Relaxed structures from a DFT study of interstitial H near the interface of GeO2 on Ge(001)

They can include metastable forms and reference structures, such as a clean host or a free molecule. Learned potentials proposed many of the starting structures, and made any amorphous part.

A periodic cell (Ge124H7O63, charge -1), relaxed in r2SCAN:
194
Lattice="11.3532 0 0 0 11.3532 0 0.4811 -0.3806 28.5721" pbc="T T T"
H 4.322 9.291 0.045
O 5.012 4.827 0.11
O 5.779 0.566 0.587
O 3.179 2.82 0.795
O 8.596 8.213 0.764
H 11.119 5.423 0.993
Ge 7.21 1.36 1.32
Ge 2.034 7.442 1.294
Ge 9.77 9.463 1.308
Ge 1.991 1.651 1.442
Ge 4.282 4.024 1.514
Ge 10.16 4.357 1.519
Ge 3.863 9.176 1.482
Ge 7.472 7.093 1.64
Ge 8.607 11.169 2.639
Ge 0.161 2.737 2.708
Ge 2.929 5.624 2.743
Ge 0.198 8.397 2.669
Ge 3.074 11.19 2.723
Ge 5.912 2.78 2.841
Ge 5.737 8.317 2.812
Ge 8.747 5.593 3.039
Ge 10.085 1.252 4.064
Ge 7.187 9.804 4.129
Ge 4.503 1.254 4.202
Ge 1.505 4.187 4.153
Ge 1.536 9.882 4.156
Ge 7.265 4.159 4.324
Ge 4.402 6.9 4.261
Ge 10.229 7.042 4.283
Ge 2.994 2.761 5.511
Ge 8.74 2.679 5.586
Ge 2.98 8.421 5.584
Ge 8.68 8.453 5.562
Ge 5.91 11.22 5.643
Ge 0.119 11.26 5.595
Ge 5.814 5.546 5.711
Ge 0.215 5.576 5.688
Ge 1.587 1.33 6.974
Ge 7.356 1.285 7.04
Ge 10.111 4.137 7.038
Ge 7.274 7.026 7.016
Ge 4.407 9.836 7.022
Ge 4.343 4.155 7.052
Ge 1.613 7.015 7.085
Ge 10.072 9.845 7.052
Ge 5.158 2.002 7.737
Ge 0.194 2.733 8.446
Ge 8.68 5.587 8.414
Ge 5.844 8.424 8.446
Ge 11.474 8.389 8.446
Ge 2.941 11.222 8.434
Ge 8.712 -0.098 8.512
Ge 3.01 5.6 8.507
H 6.423 3.313 9.191
Ge 1.549 9.797 9.844
Ge 4.344 1.267 9.893
Ge 10.146 1.331 9.907
Ge 1.586 4.151 9.905
Ge 4.462 7.006 9.909
Ge 10.069 6.976 9.87
Ge 7.246 9.842 9.9
Ge 7.352 4.268 9.966
Ge 0.203 -0.127 11.297
Ge 5.78 -0.108 11.298
Ge 3.018 2.734 11.332
Ge 8.749 2.802 11.3
Ge 11.498 5.572 11.297
Ge 3.014 8.444 11.279
Ge 8.664 8.405 11.31
Ge 5.864 5.599 11.354
Ge 7.208 1.408 12.587
Ge 1.627 1.268 12.743
Ge 1.592 7.012 12.659
Ge 10.127 9.82 12.701
Ge 4.429 4.171 12.759
Ge 10.131 4.171 12.788
Ge 7.243 7.011 12.775
Ge 4.388 9.843 12.79
Ge 8.623 -0.025 13.905
Ge 11.579 2.687 14.122
Ge 2.967 5.61 14.111
Ge 11.584 8.393 14.145
Ge 5.856 2.734 14.162
Ge 8.686 5.615 14.185
Ge 5.779 8.39 14.189
Ge 2.997 -0.106 14.292
Ge 7.317 9.882 15.345
Ge 10.063 1.25 15.393
Ge 1.636 4.125 15.525
Ge 7.264 4.178 15.587
Ge 4.272 7.025 15.649
Ge 10.186 6.971 15.592
Ge 4.526 1.275 15.672
Ge 1.56 9.782 15.745
Ge 9.168 8.952 16.596
Ge 10.891 10.77 16.744
Ge 8.948 2.885 16.8
Ge 6.031 -0.207 16.929
Ge 3.346 3.045 16.942
Ge 11.357 5.268 16.919
Ge 5.642 5.464 16.908
O 10.106 4.09 17.348
Ge 2.95 8.401 17.301
O 4.504 4.255 17.568
H 6.899 0.638 17.859
O 6.398 6.438 18.203
O 8.407 8.836 18.212
H 0.583 5.634 18.267
O 10.803 0.167 18.371
O 8.472 2.155 18.354
O 2.533 2.469 18.414
Ge 4.705 9.727 18.398
O 2.105 7.437 18.616
O 3.952 11.086 19.264
O 10.685 7.505 19.377
O 6.745 3.904 19.576
Ge 9.203 8.409 19.703
O 5.51 8.751 19.661
O 1.114 9.752 19.712
Ge 8.254 3.023 19.842
Ge 6.364 7.229 19.766
Ge 0.97 8.013 19.829
Ge 11.079 10.803 19.927
Ge 2.617 2.963 20.084
O 9.634 4.019 20.205
O 3.849 4.172 20.329
O 1.13 3.767 20.488
O 7.963 7.475 20.483
O 9.722 9.859 20.548
Ge 5.515 4.414 20.735
Ge 3.976 0.228 20.923
O 11.503 0.75 20.975
O 5.647 6.142 20.955
O 2.87 1.562 21.092
O 8.05 1.913 21.176
O 5.606 0.705 21.343
Ge 10.965 3.903 21.328
O 1.267 7.598 21.502
O 3.509 10.224 21.906
Ge 6.579 1.919 22.126
O 10.9 5.44 22.106
O 5.896 3.534 22.202
O 10.695 2.757 22.611
O 5.703 8.419 22.591
Ge 11.248 1.105 22.666
Ge 0.446 6.738 22.8
Ge 4.434 9.499 23.191
O 10.068 -0.006 23.254
O 3.416 2.849 23.61
O 10.469 7.573 23.629
O 1.304 0.983 23.694
O 7.728 6.433 23.711
O 6.99 1.532 23.759
Ge 6.138 7.186 23.787
O 1.73 6.248 23.888
H 3.942 3.551 24.012
O 4.697 6.146 23.971
O 3.242 8.624 24.121
O 5.034 10.835 24.148
Ge 2.118 2.24 24.602
Ge 9.261 6.733 24.619
Ge 3.207 6.934 24.564
O 7.934 10.354 24.614
Ge 6.572 0.099 24.658
Ge 9.531 -0.281 24.904
O 1.002 3.548 24.887
O 10.062 5.25 25.099
O 6.053 8.247 25.191
O 10.477 9.775 25.559
H 9.506 0.971 25.755
O 2.827 1.528 26.029
Ge 11.249 4.31 25.988
O 8.755 7.628 26.049
O 6.442 0.673 26.304
O 3.111 6.686 26.291
O 1.701 10.213 26.435
Ge 7.111 8.011 26.552
O 10.386 3.003 26.787
O 0.492 7.727 26.849
Ge 11.548 9.442 26.873
Ge 2.674 0.147 27.075
O 0.869 5.107 27.211
O 6.399 6.602 27.283
Ge 1.752 6.63 27.435
O 4.215 10.744 27.416
O 6.941 9.46 27.516
O 8.099 4.325 27.599
Ge 5.949 10.929 27.564
Ge 9.341 3.221 28.2
Ge 6.964 5.393 28.431
O 10.847 9.896 28.411
O 1.808 0.622 28.511
O 8.595 1.643 28.508

A periodic cell (Ge124H7O63, charge +1), relaxed in r2SCAN:
194
Lattice="11.3532 0 0 0 11.3532 0 0.4811 -0.3806 28.5721" pbc="T T T"
H 4.351 9.255 0.026
O 5.007 4.816 0.099
O 5.786 0.547 0.583
O 3.157 2.82 0.819
O 8.582 8.218 0.778
H 11.148 5.416 1.001
Ge 7.207 1.358 1.287
Ge 2.025 7.422 1.256
Ge 9.762 9.465 1.291
Ge 1.962 1.641 1.424
Ge 4.279 4.019 1.499
Ge 10.177 4.349 1.497
Ge 3.864 9.155 1.452
Ge 7.452 7.098 1.634
Ge 0.2 8.383 2.645
Ge 8.604 11.185 2.636
Ge 0.169 2.746 2.741
Ge 2.937 5.635 2.737
Ge 3.062 11.164 2.68
Ge 5.916 2.772 2.821
Ge 5.737 8.355 2.831
Ge 8.744 5.579 3.005
Ge 4.487 1.243 4.137
Ge 10.07 1.252 4.066
Ge 1.537 9.867 4.119
Ge 7.189 9.851 4.147
Ge 1.546 4.189 4.17
Ge 4.401 6.912 4.247
Ge 10.217 7.03 4.242
Ge 7.263 4.153 4.291
Ge 3.02 2.725 5.53
Ge 8.708 2.672 5.597
Ge 2.967 8.417 5.582
Ge 8.686 8.449 5.563
Ge 0.125 11.243 5.559
Ge 5.814 5.542 5.678
Ge 0.203 5.577 5.685
Ge 5.856 11.245 5.652
Ge 1.557 1.323 6.943
Ge 7.285 1.294 7.05
Ge 4.403 4.119 7.037
Ge 10.106 4.122 7.019
Ge 7.275 7 6.98
Ge 4.408 9.816 7.012
Ge 10.093 9.843 7.012
Ge 1.611 6.996 7.068
Ge 2.946 -0.107 8.394
Ge 8.669 5.565 8.419
Ge 5.838 8.368 8.432
Ge 0.176 2.712 8.456
Ge 5.835 2.717 8.456
Ge 3.011 5.553 8.491
Ge 0.147 8.406 8.453
Ge 8.692 11.222 8.489
Ge 4.307 1.353 9.793
Ge 7.264 4.16 9.843
Ge 7.301 9.722 9.84
Ge 1.594 9.809 9.843
H 7.053 1.103 9.912
Ge 10.112 1.307 9.889
Ge 1.571 4.134 9.895
Ge 4.43 6.988 9.891
Ge 10.09 6.958 9.855
Ge 6.12 0.207 10.939
Ge 0.201 -0.131 11.296
Ge 2.979 2.712 11.342
Ge 8.73 2.815 11.3
Ge 5.854 5.551 11.309
Ge 11.531 5.591 11.305
Ge 8.681 8.343 11.325
Ge 3.084 8.497 11.325
Ge 1.624 7.046 12.635
Ge 4.549 10.014 12.642
Ge 7.254 1.451 12.665
Ge 4.427 4.146 12.737
Ge 10.135 9.794 12.686
Ge 1.627 1.226 12.757
Ge 10.135 4.188 12.751
Ge 7.223 6.97 12.752
Ge 8.631 -0.058 13.94
Ge 11.575 2.689 14.12
Ge 2.978 5.61 14.108
Ge 5.743 8.409 14.129
Ge 5.834 2.727 14.212
Ge 8.681 5.603 14.196
Ge 0.242 8.384 14.16
Ge 3.028 -0.179 14.276
Ge 7.293 9.84 15.336
Ge 10.074 1.24 15.391
Ge 1.629 4.134 15.504
Ge 7.255 4.179 15.591
Ge 4.276 7.046 15.621
Ge 10.173 6.974 15.586
Ge 4.493 1.249 15.674
Ge 1.558 9.785 15.754
Ge 9.152 8.95 16.615
Ge 8.943 2.875 16.812
Ge 10.886 10.769 16.776
Ge 6.024 -0.221 16.927
Ge 11.354 5.27 16.926
Ge 5.639 5.48 16.927
Ge 3.329 3.044 16.951
O 10.111 4.079 17.319
Ge 2.948 8.398 17.318
O 4.488 4.265 17.538
H 6.916 0.628 17.829
O 6.359 6.464 18.218
O 8.399 8.817 18.223
H 0.578 5.619 18.277
O 10.783 0.167 18.39
O 8.451 2.157 18.354
O 2.505 2.488 18.412
Ge 4.704 9.728 18.422
O 2.091 7.425 18.603
O 3.951 -0.255 19.256
O 10.68 7.493 19.361
O 6.748 3.924 19.579
Ge 9.2 8.392 19.717
O 5.511 8.762 19.682
O 1.103 9.741 19.685
Ge 6.353 7.234 19.798
Ge 0.96 8.004 19.827
Ge 8.247 3.028 19.851
Ge 11.074 10.792 19.945
Ge 2.607 2.972 20.091
O 9.647 4.004 20.179
O 3.857 4.168 20.3
O 1.129 3.788 20.492
O 7.96 7.46 20.495
O 9.722 9.84 20.56
Ge 5.512 4.413 20.745
Ge 3.966 0.236 20.922
O 11.5 0.738 20.987
O 5.635 6.141 20.975
O 2.852 1.562 21.083
O 8.043 1.916 21.178
O 5.596 0.71 21.335
Ge 10.959 3.905 21.328
O 1.256 7.597 21.499
O 3.495 10.225 21.889
Ge 6.571 1.915 22.13
O 10.873 5.447 22.095
O 5.887 3.53 22.207
O 10.69 2.76 22.61
O 5.684 8.416 22.578
Ge 11.226 1.102 22.674
Ge 0.422 6.741 22.795
Ge 4.415 9.496 23.177
O 10.032 0.002 23.253
O 3.411 2.821 23.595
O 10.445 7.578 23.62
O 1.275 0.97 23.71
O 7.704 6.425 23.703
O 6.984 1.52 23.759
Ge 6.113 7.176 23.769
O 1.695 6.253 23.896
H 3.938 3.527 23.99
O 4.67 6.139 23.957
O 3.218 8.625 24.103
O 5.011 10.827 24.145
Ge 3.185 6.935 24.544
Ge 2.11 2.23 24.59
Ge 9.238 6.732 24.602
O 7.91 10.342 24.634
Ge 6.55 0.09 24.652
Ge 9.507 -0.282 24.903
O 1.014 3.556 24.877
O 10.047 5.252 25.088
O 6.021 8.235 25.177
O 10.471 9.777 25.55
H 9.483 0.962 25.764
O 2.817 1.518 26.023
Ge 11.241 4.311 25.957
O 8.734 7.622 26.039
O 6.401 0.671 26.298
O 3.088 6.706 26.28
Ge 7.089 8.012 26.525
O 1.702 10.179 26.464
O 10.382 3 26.762
O 11.797 7.725 26.904
Ge 11.524 9.444 26.871
Ge 2.652 0.146 27.069
O 0.847 5.101 27.205
O 6.378 6.606 27.279
Ge 1.726 6.622 27.403
O 6.906 9.447 27.51
O 4.184 10.761 27.489
O 8.114 4.345 27.622
Ge 5.926 10.923 27.553
Ge 9.353 3.217 28.175
Ge 6.948 5.402 28.415
O 10.813 9.917 28.408
O 1.766 0.647 28.496
O 8.596 1.647 28.492

A periodic cell (Ge124H7O63, charge +1), relaxed in r2SCAN:
194
Lattice="11.3532 0 0 0 11.3532 0 0.4811 -0.3806 28.5721" pbc="T T T"
H 4.347 9.256 0.045
O 4.991 4.826 0.102
O 5.784 0.556 0.587
O 3.152 2.811 0.818
O 8.571 8.215 0.781
H 11.146 5.411 1.015
Ge 7.211 1.353 1.298
Ge 2.022 7.418 1.267
Ge 9.757 9.459 1.295
Ge 1.957 1.632 1.424
Ge 4.271 4.015 1.5
Ge 10.169 4.346 1.504
Ge 3.853 9.145 1.468
Ge 7.447 7.087 1.634
Ge 0.191 8.382 2.642
Ge 8.598 11.172 2.635
Ge 0.159 2.732 2.728
Ge 2.934 5.62 2.733
Ge 3.044 11.158 2.683
Ge 5.912 2.775 2.811
Ge 5.726 8.324 2.831
Ge 8.743 5.584 3.011
Ge 4.481 1.239 4.129
Ge 10.063 1.246 4.074
Ge 7.18 9.826 4.137
Ge 1.517 9.865 4.136
Ge 1.522 4.186 4.159
Ge 7.255 4.158 4.293
Ge 4.389 6.89 4.265
Ge 10.213 7.037 4.256
Ge 2.981 2.7 5.482
Ge 8.706 2.689 5.58
Ge 2.954 8.405 5.568
Ge 8.675 8.45 5.558
Ge 0.104 11.241 5.578
Ge 5.835 11.21 5.617
Ge 5.82 5.532 5.697
Ge 0.2 5.574 5.675
Ge 7.312 1.237 6.996
Ge 1.557 1.319 6.957
Ge 4.328 4.113 6.998
Ge 10.114 4.118 7.022
Ge 7.259 7.031 7.003
Ge 4.392 9.799 7.009
Ge 10.064 9.838 7.044
Ge 1.607 6.993 7.074
Ge 5.604 2.453 8.235
Ge 0.191 2.727 8.443
Ge 8.732 5.636 8.372
Ge 0.153 8.411 8.447
Ge 5.842 8.419 8.447
Ge 2.941 11.22 8.381
Ge 8.683 -0.112 8.512
Ge 3.006 5.558 8.498
H 6.506 3.427 9.225
Ge 4.32 1.223 9.892
Ge 10.14 1.32 9.887
Ge 1.574 4.139 9.905
Ge 4.454 6.992 9.885
Ge 10.101 7.002 9.888
Ge 1.578 9.82 9.853
Ge 7.241 9.824 9.907
Ge 7.516 4.429 10.084
Ge 0.204 -0.12 11.295
Ge 5.786 -0.125 11.306
Ge 3.011 2.73 11.323
Ge 8.777 2.773 11.334
Ge 11.509 5.573 11.306
Ge 3.026 8.438 11.277
Ge 8.672 8.407 11.32
Ge 5.838 5.622 11.384
Ge 7.194 1.407 12.6
Ge 1.633 1.262 12.746
Ge 1.599 7.017 12.664
Ge 10.14 9.819 12.706
Ge 4.431 4.147 12.769
Ge 10.15 4.181 12.812
Ge 7.26 7.019 12.795
Ge 4.388 9.836 12.798
Ge 8.633 -0.025 13.902
Ge 0.248 2.692 14.137
Ge 2.976 5.612 14.11
Ge 5.86 2.731 14.184
Ge 8.697 5.618 14.206
Ge 0.24 8.395 14.153
Ge 5.789 8.397 14.204
Ge 3 -0.11 14.299
Ge 10.07 1.252 15.39
Ge 7.329 9.89 15.352
Ge 1.652 4.133 15.534
Ge 7.271 4.18 15.598
Ge 10.2 6.978 15.606
Ge 4.527 1.268 15.686
Ge 4.281 7.025 15.652
Ge 1.566 9.784 15.754
Ge 9.176 8.958 16.605
Ge 10.897 10.776 16.749
Ge 8.955 2.882 16.805
Ge 6.038 -0.209 16.941
Ge 11.37 5.272 16.934
Ge 5.652 5.47 16.919
Ge 3.352 3.044 16.953
O 10.116 4.092 17.324
Ge 2.961 8.409 17.312
O 4.516 4.253 17.556
H 6.91 0.652 17.85
O 6.389 6.463 18.198
O 8.408 8.843 18.208
O 8.466 2.158 18.347
H 0.593 5.623 18.284
O 10.806 0.176 18.365
O 2.528 2.476 18.411
Ge 4.715 9.731 18.419
O 2.098 7.436 18.593
O 3.962 -0.256 19.257
O 10.687 7.509 19.346
O 6.757 3.92 19.572
Ge 9.207 8.409 19.701
O 5.517 8.754 19.671
O 1.116 9.752 19.679
Ge 8.258 3.027 19.844
Ge 6.367 7.229 19.779
Ge 0.966 8.015 19.819
Ge 11.086 10.804 19.924
Ge 2.618 2.969 20.088
O 9.653 4.007 20.179
O 3.862 4.169 20.307
O 1.136 3.781 20.482
O 7.971 7.471 20.479
O 9.73 9.858 20.54
Ge 5.522 4.41 20.737
Ge 3.978 0.235 20.924
O 11.505 0.75 20.972
O 5.648 6.139 20.959
O 2.865 1.561 21.085
O 8.054 1.914 21.171
O 5.61 0.707 21.336
Ge 10.969 3.905 21.322
O 1.257 7.603 21.491
O 3.508 10.223 21.89
Ge 6.585 1.915 22.126
O 10.889 5.445 22.093
O 5.898 3.529 22.201
O 10.7 2.76 22.606
O 5.695 8.414 22.583
Ge 11.233 1.101 22.662
Ge 0.432 6.743 22.79
O 10.043 -0.004 23.242
Ge 4.427 9.497 23.18
O 3.416 2.821 23.605
O 10.456 7.575 23.623
O 1.281 0.967 23.701
O 7.715 6.428 23.711
O 6.998 1.521 23.757
Ge 6.124 7.18 23.779
O 1.709 6.255 23.889
H 3.935 3.531 24.002
O 4.681 6.143 23.968
O 3.23 8.629 24.108
O 5.025 10.829 24.145
Ge 3.193 6.939 24.548
Ge 2.111 2.223 24.591
Ge 9.25 6.733 24.609
O 7.925 10.345 24.637
Ge 6.564 0.092 24.653
Ge 9.524 -0.281 24.896
O 1.014 3.548 24.884
O 10.054 5.252 25.1
O 6.035 8.242 25.185
O 10.488 9.78 25.547
H 9.507 0.968 25.751
O 2.813 1.501 26.021
Ge 11.247 4.307 25.966
O 8.747 7.627 26.045
O 6.413 0.669 26.301
O 3.087 6.709 26.284
Ge 7.102 8.014 26.534
O 1.715 10.152 26.483
O 10.383 2.999 26.772
O 11.789 7.714 26.917
Ge 11.525 9.436 26.878
Ge 2.656 0.132 27.072
O 0.857 5.093 27.213
O 6.389 6.604 27.279
Ge 1.728 6.619 27.41
O 6.912 9.446 27.524
O 4.192 10.757 27.491
O 8.097 4.323 27.626
Ge 5.933 10.924 27.558
Ge 9.349 3.212 28.182
Ge 6.942 5.394 28.416
O 10.803 9.912 28.409
O 1.765 0.636 28.495
O 8.613 1.634 28.507

A periodic cell (Ge124H7O63, charge +1), relaxed in r2SCAN:
194
Lattice="11.3532 0 0 0 11.3532 0 0.4811 -0.3806 28.5721" pbc="T T T"
H 4.364 9.26 0.047
O 5.017 4.816 0.096
O 5.792 0.556 0.589
O 3.178 2.805 0.805
O 8.586 8.217 0.777
H 11.154 5.42 1.013
Ge 7.22 1.357 1.298
Ge 2.034 7.424 1.264
Ge 9.769 9.462 1.293
Ge 1.978 1.637 1.419
Ge 4.289 4.012 1.494
Ge 10.189 4.347 1.51
Ge 3.87 9.15 1.47
Ge 7.46 7.096 1.638
Ge 0.202 8.384 2.639
Ge 8.612 11.176 2.63
Ge 0.194 2.741 2.732
Ge 2.947 5.618 2.72
Ge 3.061 11.164 2.682
Ge 5.927 2.779 2.815
Ge 5.744 8.338 2.838
Ge 8.752 5.583 3.009
Ge 4.5 1.242 4.133
Ge 10.09 1.248 4.057
Ge 7.197 9.843 4.149
Ge 1.532 9.867 4.129
Ge 1.558 4.189 4.176
Ge 4.406 6.883 4.248
Ge 7.27 4.158 4.301
Ge 10.225 7.034 4.251
Ge 3.032 2.713 5.506
Ge 2.964 8.389 5.545
Ge 8.742 2.683 5.563
Ge 8.686 8.446 5.554
Ge 0.118 11.242 5.57
Ge 5.864 11.241 5.633
Ge 5.822 5.535 5.697
Ge 0.21 5.573 5.672
Ge 1.57 1.335 6.941
Ge 7.335 1.285 7.005
Ge 4.395 4.09 7.046
Ge 10.113 4.128 7.02
Ge 7.28 7.014 6.998
Ge 4.418 9.777 6.971
Ge 10.08 9.832 7.03
Ge 1.617 6.99 7.064
Ge 2.939 11.188 8.325
Ge 0.181 2.715 8.436
Ge 5.927 2.731 8.386
Ge 8.677 5.574 8.402
Ge 0.151 8.398 8.439
Ge 5.851 8.403 8.433
Ge 3.028 5.56 8.482
Ge 8.694 11.238 8.483
Ge 4.628 1.052 9.591
Ge 7.278 4.174 9.849
Ge 1.585 9.815 9.842
Ge 10.123 1.316 9.882
Ge 1.518 4.197 9.877
Ge 4.454 6.99 9.882
Ge 10.063 6.988 9.856
Ge 7.267 9.803 9.888
H 3.762 2.125 10.51
Ge 11.538 -0.134 11.271
Ge 8.712 2.789 11.254
Ge 5.855 5.56 11.294
Ge 11.458 5.6 11.301
Ge 3.018 8.428 11.268
Ge 8.67 8.386 11.308
Ge 5.825 11.186 11.319
Ge 2.783 2.951 11.567
Ge 7.199 1.414 12.585
Ge 1.576 7.021 12.657
Ge 7.237 6.974 12.742
Ge 10.123 9.813 12.697
Ge 1.571 1.215 12.786
Ge 4.452 4.23 12.821
Ge 10.091 4.168 12.763
Ge 4.366 9.824 12.786
Ge 8.614 -0.03 13.896
Ge 11.54 2.697 14.13
Ge 2.947 5.648 14.143
Ge 11.575 8.396 14.149
Ge 5.849 2.723 14.177
Ge 8.673 5.609 14.186
Ge 5.779 8.37 14.165
Ge 2.998 -0.121 14.313
Ge 7.312 9.863 15.326
Ge 10.034 1.245 15.399
Ge 1.622 4.125 15.524
Ge 7.253 4.18 15.594
Ge 10.179 6.968 15.59
Ge 4.521 1.27 15.687
Ge 4.271 7.051 15.663
Ge 1.546 9.779 15.756
Ge 9.16 8.947 16.596
Ge 10.877 10.771 16.749
Ge 8.928 2.883 16.811
Ge 3.33 3.042 16.948
Ge 11.346 5.268 16.927
Ge 5.633 5.473 16.913
Ge 6.033 11.126 16.919
O 10.095 4.088 17.326
Ge 2.948 8.424 17.322
O 4.484 4.264 17.542
H 6.926 0.629 17.814
O 6.376 6.459 18.194
O 8.395 8.837 18.201
H 0.576 5.628 18.272
O 10.785 0.171 18.364
O 8.445 2.157 18.354
O 2.512 2.474 18.407
Ge 4.708 9.739 18.421
O 2.088 7.439 18.593
O 3.969 -0.24 19.257
O 10.678 7.509 19.341
O 6.744 3.923 19.575
Ge 9.196 8.404 19.695
O 5.513 8.758 19.666
O 1.103 9.754 19.677
Ge 8.245 3.031 19.85
Ge 6.355 7.228 19.774
Ge 0.956 8.017 19.819
Ge 11.07 10.804 19.925
Ge 2.605 2.966 20.085
O 9.642 4.01 20.178
O 3.853 4.162 20.301
O 1.124 3.783 20.472
O 7.961 7.463 20.471
O 9.716 9.853 20.537
Ge 5.509 4.414 20.739
Ge 3.973 0.242 20.927
O 11.487 0.751 20.969
O 5.628 6.144 20.952
O 2.845 1.558 21.081
O 8.045 1.924 21.182
O 5.599 0.724 21.341
Ge 10.96 3.908 21.32
O 1.251 7.609 21.489
O 3.511 10.222 21.885
Ge 6.575 1.927 22.136
O 10.885 5.452 22.084
O 5.891 3.543 22.208
O 10.697 2.765 22.606
O 5.698 8.417 22.582
Ge 11.228 1.106 22.662
Ge 0.43 6.744 22.79
O 10.038 0.002 23.245
Ge 4.428 9.499 23.178
O 3.415 2.819 23.593
O 10.456 7.578 23.622
O 1.279 0.971 23.696
O 7.716 6.429 23.71
O 6.987 1.532 23.766
Ge 6.126 7.182 23.78
O 1.711 6.255 23.882
H 3.939 3.526 23.99
O 4.683 6.145 23.962
O 3.229 8.629 24.102
O 5.023 10.833 24.142
Ge 3.195 6.939 24.543
Ge 2.113 2.225 24.587
Ge 9.251 6.734 24.61
O 7.921 10.351 24.636
Ge 6.559 0.098 24.657
Ge 9.52 -0.277 24.899
O 1.019 3.551 24.881
O 10.061 5.253 25.093
O 6.035 8.243 25.186
O 10.485 9.783 25.547
H 9.504 0.971 25.755
O 2.822 1.505 26.014
Ge 11.252 4.31 25.965
O 8.749 7.63 26.043
O 6.409 0.674 26.303
O 3.093 6.709 26.278
Ge 7.104 8.017 26.535
O 1.715 10.167 26.47
O 10.394 3.001 26.773
O 11.8 7.721 26.905
Ge 11.531 9.442 26.873
Ge 2.662 0.139 27.069
O 0.862 5.1 27.209
O 6.396 6.607 27.282
Ge 1.735 6.625 27.407
O 6.919 9.452 27.52
O 4.195 10.758 27.491
O 8.13 4.345 27.631
Ge 5.936 10.927 27.561
Ge 9.365 3.216 28.187
Ge 6.959 5.4 28.42
O 10.817 9.916 28.407
O 1.774 0.643 28.493
O 8.613 1.644 28.503
